Relaxed surfaces of Cu6SSe3 (Cmm2)

Miller indices refer to the conventional cell with roughly a = 8.9 Å, b = 8.9 Å, c = 8.5 Å. A slab's termination, or an adsorbate's site, needn't be the most stable one. Unless it was free, the lattice is the bulk crystal's, which may come from another functional.

A (001) slab (24 Cu, 4 S and 12 Se atoms), relaxed in r2SCAN with the first 20 atoms held:
40
Lattice="6.2969 0 0 -0.1051 6.296 0 0 0 29.0691" pbc="T T F"
S 1.712 1.741 11.339
S 4.479 4.555 11.339
Cu 3.985 2.274 11.385
Cu 2.207 4.022 11.385
Cu 3.148 0 12.323
Cu -0.053 3.148 12.323
Cu 0.924 0.939 13.351
Cu 5.268 5.357 13.351
Se 4.835 1.437 13.511
Se 1.356 4.859 13.511
Se 1.653 1.68 15.558
Cu 4.021 2.238 15.636
Cu 2.171 4.058 15.636
Se 4.539 4.616 15.558
Cu 3.148 0 16.672
Cu -0.053 3.148 16.672
Cu 0.936 0.952 17.829
Se 4.838 1.435 17.809
Se 1.354 4.861 17.809
Cu 5.255 5.344 17.829
Se 1.662 1.69 6.97
Se 4.529 4.606 6.97
Cu 3.948 2.31 7.495
Cu 2.244 3.986 7.495
Cu 3.148 0 8.116
Cu -0.053 3.148 8.116
Cu 1.035 1.053 9.265
Cu 5.157 5.243 9.265
Se 4.919 1.356 9.396
Se 1.273 4.94 9.396
S 1.776 1.806 19.744
S 4.415 4.49 19.744
Cu 4.032 2.227 19.939
Cu 2.16 4.069 19.939
Cu 3.148 0 20.942
Cu -0.053 3.148 20.942
Cu 0.839 0.853 21.483
Cu 5.353 5.443 21.483
Se 4.852 1.421 22.112
Se 1.339 4.875 22.112

A (001) slab (24 Cu, 4 S and 12 Se atoms), relaxed in r2SCAN with the first 20 atoms held:
40
Lattice="6.2969 0 0 -0.1051 6.296 0 0 0 29.1177" pbc="T T F"
Se 1.653 1.68 11.289
Se 4.539 4.616 11.289
Cu 4.021 2.238 11.366
Cu 2.171 4.058 11.366
Cu 3.148 0 12.403
Cu -0.053 3.148 12.403
Se 4.838 1.435 13.54
Se 1.354 4.861 13.54
Cu 0.936 0.952 13.559
Cu 5.255 5.344 13.559
S 1.712 1.741 15.558
Cu 3.985 2.274 15.605
Cu 2.207 4.022 15.605
S 4.479 4.555 15.558
Cu 3.148 0 16.542
Cu -0.053 3.148 16.542
Cu 0.924 0.939 17.57
Cu 5.268 5.357 17.57
Se 4.835 1.437 17.73
Se 1.356 4.859 17.73
S 1.739 1.768 7.004
S 4.453 4.528 7.004
Cu 3.935 2.322 7.422
Cu 2.256 3.974 7.422
Cu 3.148 0 7.96
Cu -0.053 3.148 7.96
Cu 1.006 1.023 9.037
Cu 5.185 5.273 9.037
Se 4.915 1.359 9.303
Se 1.276 4.937 9.303
Se 1.741 1.77 19.674
Se 4.451 4.526 19.674
Cu 4.11 2.151 19.942
Cu 2.082 4.145 19.942
Cu 3.148 0 21.001
Cu -0.053 3.148 21.001
Cu 0.834 0.848 21.611
Cu 5.357 5.448 21.611
Se 4.835 1.437 22.18
Se 1.356 4.859 22.18

A (111) slab (36 Cu, 6 S and 18 Se atoms), relaxed in r2SCAN with the first 27 atoms held:
60
Lattice="6.2969 0 0 0.1051 10.5685 0 0 0 29.1056" pbc="T T F"
Cu 0.053 1.831 11.378
Cu 3.254 7.199 11.441
Cu 5.466 8.695 11.365
Cu 2.312 0.557 11.522
S 4.585 0.203 11.922
Se 1.758 5.304 12.127
Cu 4.126 5.034 12.621
Cu 1.042 7.561 12.894
Se 4.943 7.257 13.27
Se 1.461 1.766 13.46
Cu 5.373 1.341 13.765
Cu 3.254 10.524 13.906
Cu 0.053 5.324 13.969
Cu 2.276 3.949 14.082
Se 4.644 3.555 14.484
S 1.817 8.697 14.719
Cu 4.09 8.417 15.174
Cu 0.924 0.222 15.273
Se 4.835 0.053 15.768
Se 1.459 5.216 16.022
Cu 5.36 4.945 16.422
Cu 6.349 8.648 16.435
Cu 3.148 3.449 16.497
Cu 2.312 7.375 16.579
S 4.585 7.02 16.979
Se 1.653 1.553 17.184
Cu 4.021 1.283 17.677
Se 1.693 8.909 7.099
Se 5.191 0.673 8.036
Cu 3.733 9.525 8.028
Cu 1.328 0.385 8.175
Se 1.764 5.262 8.166
Cu 6.24 9.084 8.851
Cu 2.183 7.467 8.965
Cu 3.21 3.682 9.143
Cu 6.009 5.643 9.184
Se 4.595 7.448 9.387
S 1.914 1.864 9.689
Cu 4.202 1.501 10.033
Cu 1.033 3.893 10.229
Se 4.994 3.92 10.643
Se 1.532 8.939 10.945
Cu 0.9 3.745 17.891
Se 4.789 3.549 18.316
Se 1.479 8.615 18.55
Cu 5.309 8.299 18.844
Cu 6.262 1.653 19.033
Cu 3.19 6.878 19.033
Cu 2.136 0.365 19.247
Se 4.735 10.53 19.585
S 1.765 4.906 19.663
Cu 0.677 6.831 19.921
Cu 1.931 2.849 20.438
Cu 3.86 4.576 20.382
Se 4.813 6.857 20.853
Cu 6.242 4.702 21.022
Cu 3.993 1.642 21.237
Se 1.76 0.765 21.576
Cu 6.313 2.213 21.747
S 4.7 3.532 22.238

A (110) slab (24 Cu, 4 S and 12 Se atoms), relaxed in r2SCAN with the first 16 atoms held:
40
Lattice="6.2969 0 0 0 8.4884 0 0 0 25.7928" pbc="T T F"
Cu 2.276 3.257 11.128
Cu 2.312 7.495 11.092
S 4.585 7.449 11.625
Se 4.644 3.18 11.686
Se 1.461 1.132 11.929
Se 1.459 5.43 11.931
Cu 5.373 0.973 12.427
Cu 5.36 5.45 12.414
Cu 3.148 4.294 13.366
Cu 3.148 8.433 13.366
Cu 0.924 0.973 14.305
Cu 0.936 5.45 14.318
Se 4.835 1.132 14.803
Se 4.838 5.43 14.801
Se 1.653 3.18 15.047
S 1.712 7.449 15.107
Se 5.192 5.78 7.412
Se 4.751 1.28 7.755
Cu 3.762 7.537 8.004
Cu 3.299 4.943 8.315
Cu 0.651 1.079 8.433
Cu 0.965 5.723 8.555
Se 1.655 3.355 8.714
S 1.773 7.751 8.873
Cu 4.094 2.795 9.409
Cu 5.069 6.281 9.77
Cu 4.882 0.369 9.921
Cu 0.019 4.156 10.332
Cu 3.995 3.241 15.71
Cu 3.951 7.495 15.719
Cu 6.264 4.301 16.473
Cu 0.003 8.445 16.453
Cu 2.021 3.214 17.52
Cu 2.1 7.464 17.511
S 4.313 7.724 17.976
Se 4.332 3.473 18.095
Cu 5.19 1.302 18.241
Cu 5.216 5.742 18.228
Se 1.21 1.089 18.293
Se 1.219 5.369 18.294

A (112) slab (36 Cu, 6 S and 18 Se atoms), relaxed in r2SCAN with the first 20 atoms held:
60
Lattice="6.2969 0 0 0.2102 15.1859 0 0 0 23.0256" pbc="T T F"
Cu 3.359 15.155 10.589
Se 1.758 5.605 10.693
Cu 3.254 7.621 10.677
S 1.923 13.161 10.747
Se 1.461 1.825 10.771
Se 1.564 9.446 10.817
Cu 5.373 1.323 10.917
Cu 4.126 5.186 11.068
Cu 5.466 9.057 11.103
Cu 4.195 12.746 11.083
Cu 1.134 14.951 11.967
Cu 2.276 3.676 12.085
Cu 2.417 11.296 12.061
Cu 1.042 7.478 12.168
Se 4.644 3.171 12.333
S 4.69 10.828 12.32
Cu 6.455 12.544 12.349
Cu 6.349 5.01 12.436
Se 4.943 7.066 12.421
Se 5.046 14.627 12.378
Se 1.843 6.962 6.849
Se 1.9 14.515 6.874
Se 1.835 10.756 7.138
S 1.775 3.109 7.236
Cu 3.06 5.081 7.398
Cu 3.254 12.743 7.444
Cu 6.177 6.963 8.012
Cu 3.853 2.923 8.097
Cu 3.992 10.568 8.086
Cu 6.269 14.808 8.071
Cu 2.159 1.05 8.423
Cu 0.97 4.803 8.513
Cu 2.202 8.659 8.464
Cu 1.165 12.647 8.63
Cu 0.04 2.43 8.703
S 4.521 0.944 8.843
Se 4.952 4.932 8.798
Se 4.695 8.501 8.869
Cu 0.151 10.283 8.891
Se 5.119 12.549 8.854
Se 1.71 0.158 14.217
S 2.01 7.849 14.189
Cu 3.225 9.947 14.239
Cu 3.126 2.321 14.257
Se 1.492 4.157 14.345
Se 1.439 11.581 14.281
Cu 5.261 11.555 14.489
Cu 4.032 0.035 14.639
Cu 5.146 3.95 14.678
Cu 4.467 7.775 14.777
Cu 0.328 6.53 14.894
Cu 0.446 9.174 15.008
Cu 2.887 13.206 15.032
Cu 0.619 2.127 15.103
Cu 2.885 5.905 15.059
Cu 6.385 15.077 15.678
S 4.866 5.747 15.997
Se 4.772 1.899 16.064
Se 4.772 9.729 16.074
Se 4.944 13.287 16.105

A (011) slab (48 Cu, 8 S and 24 Se atoms), relaxed in r2SCAN with the first 28 atoms held:
80
Lattice="8.8305 0 0 0 12.3563 0 0 0 26.4768" pbc="T T F"
Se 4.415 5.506 11.546
Se 0 11.645 11.509
Se 2.357 2.185 11.589
Se 6.474 2.185 11.589
S 1.973 8.38 11.607
S 6.857 8.38 11.607
Se 0 5.218 11.818
Se 4.415 11.361 11.777
Cu 4.415 1.294 12.536
Cu 0 7.506 12.497
Cu 3.098 9.762 13.069
Cu 5.733 9.762 13.069
Cu 1.335 3.744 13.238
Cu 7.495 3.744 13.238
Cu 0 12.274 13.837
Cu 2.208 1.318 13.94
Cu 6.623 1.318 13.94
Cu 4.415 6.055 13.868
Cu 2.208 7.424 13.864
Cu 6.623 7.424 13.864
Se 0 2.243 14.63
Se 4.415 8.382 14.593
S 2.442 5.117 14.691
S 6.388 5.117 14.691
Se 2.058 11.278 14.673
Se 6.772 11.278 14.673
Se 4.415 1.955 14.902
Se 0 8.099 14.861
Se 8.718 8.651 7.088
Se 4.457 2.951 8.09
Cu 2.039 7.901 8.098
Cu 6.7 7.993 8.12
Cu 8.806 6.606 8.236
Cu 5.353 0.853 8.467
Cu 2.847 1.39 8.483
Se 0.2 2.202 8.473
Se 2.038 5.494 8.543
Se 6.777 5.478 8.502
Cu 0.862 10.138 8.476
Se 4.38 8.478 8.551
S 6.556 11.417 8.635
S 2.434 11.599 8.669
Cu 6.763 2.952 8.815
Cu 4.465 10.819 9.245
Cu 0.035 4.394 9.394
Cu 7.517 0.732 9.901
Cu 1.191 0.735 10.102
Cu 3.118 7.023 10.168
Cu 5.697 7.022 10.171
Cu 4.411 3.122 10.544
Cu 2.225 4.585 10.83
Cu 6.621 4.597 10.845
Cu 0.008 9.321 10.819
Cu 2.231 10.603 10.761
Cu 6.607 10.603 10.771
Cu 4.307 4.257 15.671
Cu 8.829 10.405 15.652
Cu 1.371 6.532 16.213
Cu 7.551 6.671 16.187
Cu 3.1 0.427 16.305
Cu 5.675 0.402 16.315
Cu 1.787 4.101 16.647
Cu 6.359 10.368 16.811
Cu 8.483 2.84 17.012
Cu 6.307 4.779 16.963
Cu 4.351 8.875 17.056
Cu 2.153 10.418 17.092
Cu 3.571 5.936 17.522
S 2.052 2.017 17.566
Se 8.664 5.131 17.707
S 7.111 1.244 17.828
Se 6.601 8.224 17.778
Se 4.324 11.281 17.778
Se 2.374 7.918 17.859
Cu 8.388 9.659 18.048
Cu 0.367 0.71 18.237
Cu 3.571 3.405 18.225
Cu 6.041 2.926 18.507
Se 5.056 4.928 19.045
Se 1.004 11.04 19.073
